Relaxed surfaces of NaRe4W3Al4O27 (Pmc21)

Miller indices refer to the conventional cell with roughly a = 36.0 Å, b = 5.4 Å, c = 5.2 Å. A slab's termination, or an adsorbate's site, needn't be the most stable one. Unless it was free, the lattice is the bulk crystal's, which may come from another functional.

A (100) slab (8 Al, 2 Na, 54 O, 8 Re and 6 W atoms), relaxed in r2SCAN with the first 52 atoms held:
78
Lattice="5.2294 0 0 0 5.383 0 0 0 48.8218" pbc="T T F"
O 5.212 0.136 13.056
O 2.876 2.555 13.122
O 0.261 2.828 13.122
O 2.598 5.247 13.056
Re 1.43 1.347 13.158
Re 4.045 4.036 13.158
O 1.421 1.306 14.987
O 4.036 4.077 14.987
O 0.132 2.717 16.838
O 2.747 2.666 16.838
O 0.072 0.033 16.899
Re 1.404 1.347 16.881
Re 4.019 4.036 16.881
O 2.687 5.35 16.899
O 1.445 1.397 18.752
O 4.06 3.986 18.752
O 5.151 0.252 20.582
W 1.652 1.312 20.637
W 4.267 4.071 20.637
O 2.536 5.131 20.582
O 3.046 2.433 20.667
O 0.431 2.95 20.667
O 1.427 1.283 22.519
O 4.042 4.1 22.519
Al 1.149 0.866 24.127
Al 3.763 4.517 24.127
O 4.636 0.645 24.588
O 2.021 4.738 24.588
O 2.018 2.049 25.19
O 4.632 3.334 25.19
Al 3.762 1.821 25.65
Al 1.147 3.562 25.65
O 4.041 1.364 27.25
O 1.426 4.019 27.25
O 0.478 0.283 29.125
W 4.311 1.383 29.125
O 2.542 2.43 29.125
O 5.157 2.953 29.125
W 1.696 4 29.125
O 3.093 5.1 29.125
O 4.041 1.364 31
O 1.426 4.019 31
Al 3.762 1.821 32.599
Al 1.147 3.562 32.599
O 2.018 2.049 33.06
O 4.632 3.334 33.06
O 4.636 0.645 33.662
O 2.021 4.738 33.662
Al 1.149 0.866 34.123
Al 3.763 4.517 34.123
O 1.427 1.283 35.731
O 4.042 4.1 35.731
O 1.42 1.266 7.483
O 4.034 4.117 7.483
Re 1.429 1.341 9.162
Re 4.044 4.042 9.162
O 2.903 2.528 9.322
O 0.288 2.855 9.322
O 5.183 0.164 9.429
O 2.569 5.219 9.429
O 1.435 1.409 11.225
Na 4.029 1.361 11.185
Na 1.414 4.022 11.185
O 4.049 3.974 11.225
W 1.53 1.323 37.618
O 2.929 2.492 37.617
O 0.314 2.891 37.617
W 4.144 4.06 37.618
O 5.119 0.227 37.682
O 2.504 5.156 37.682
O 1.43 1.377 39.541
O 4.045 4.006 39.541
Re 1.417 1.348 41.357
Re 4.032 4.035 41.357
O 0.086 0.022 41.49
O 0.13 2.713 41.52
O 2.744 2.67 41.52
O 2.701 5.361 41.49

A (100) slab (8 Al, 2 Na, 54 O, 8 Re and 6 W atoms), relaxed in r2SCAN with the first 52 atoms held:
78
Lattice="5.2294 0 0 0 5.383 0 0 0 48.8157" pbc="T T F"
O 0.132 2.717 13.05
O 2.747 2.666 13.05
O 0.072 0.033 13.111
Re 1.404 1.347 13.093
Re 4.019 4.036 13.093
O 2.687 5.35 13.111
O 1.445 1.397 14.964
O 4.06 3.986 14.964
O 5.151 0.252 16.793
W 1.652 1.312 16.849
W 4.267 4.071 16.849
O 2.536 5.131 16.793
O 3.046 2.433 16.878
O 0.431 2.95 16.878
O 1.427 1.283 18.73
O 4.042 4.1 18.73
Al 1.149 0.866 20.339
Al 3.763 4.517 20.339
O 4.636 0.645 20.8
O 2.021 4.738 20.8
O 2.018 2.049 21.402
O 4.632 3.334 21.402
Al 3.762 1.821 21.862
Al 1.147 3.562 21.862
O 4.041 1.364 23.461
O 1.426 4.019 23.461
O 0.478 0.283 25.336
W 4.311 1.383 25.336
O 2.542 2.43 25.336
O 5.157 2.953 25.336
W 1.696 4 25.336
O 3.093 5.1 25.336
O 4.041 1.364 27.212
O 1.426 4.019 27.212
Al 3.762 1.821 28.811
Al 1.147 3.562 28.811
O 2.018 2.049 29.271
O 4.632 3.334 29.271
O 4.636 0.645 29.873
O 2.021 4.738 29.873
Al 1.149 0.866 30.334
Al 3.763 4.517 30.334
O 1.427 1.283 31.943
O 4.042 4.1 31.943
W 1.652 1.312 33.824
O 3.046 2.433 33.795
O 0.431 2.95 33.795
W 4.267 4.071 33.824
O 5.151 0.252 33.88
O 2.536 5.131 33.88
O 1.445 1.397 35.709
O 4.06 3.986 35.709
O 1.441 1.438 7.484
Na 4.052 1.411 7.474
O 4.056 3.945 7.484
Na 1.437 3.972 7.474
O 5.202 0.154 9.268
Re 1.441 1.348 9.331
Re 4.056 4.035 9.331
O 2.587 5.229 9.268
O 2.905 2.534 9.379
O 0.29 2.849 9.379
O 1.425 1.293 11.189
O 4.04 4.09 11.189
O 0.092 0.016 37.575
Re 1.411 1.348 37.571
O 0.121 2.703 37.627
O 2.736 2.68 37.627
Re 4.025 4.035 37.571
O 2.707 5.367 37.575
O 1.422 1.317 39.49
O 4.037 4.066 39.49
Re 1.422 1.343 41.273
Re 4.037 4.04 41.273
O 0.112 0.003 41.516
O 0.119 2.695 41.485
O 2.734 2.688 41.485
O 2.727 5.38 41.516
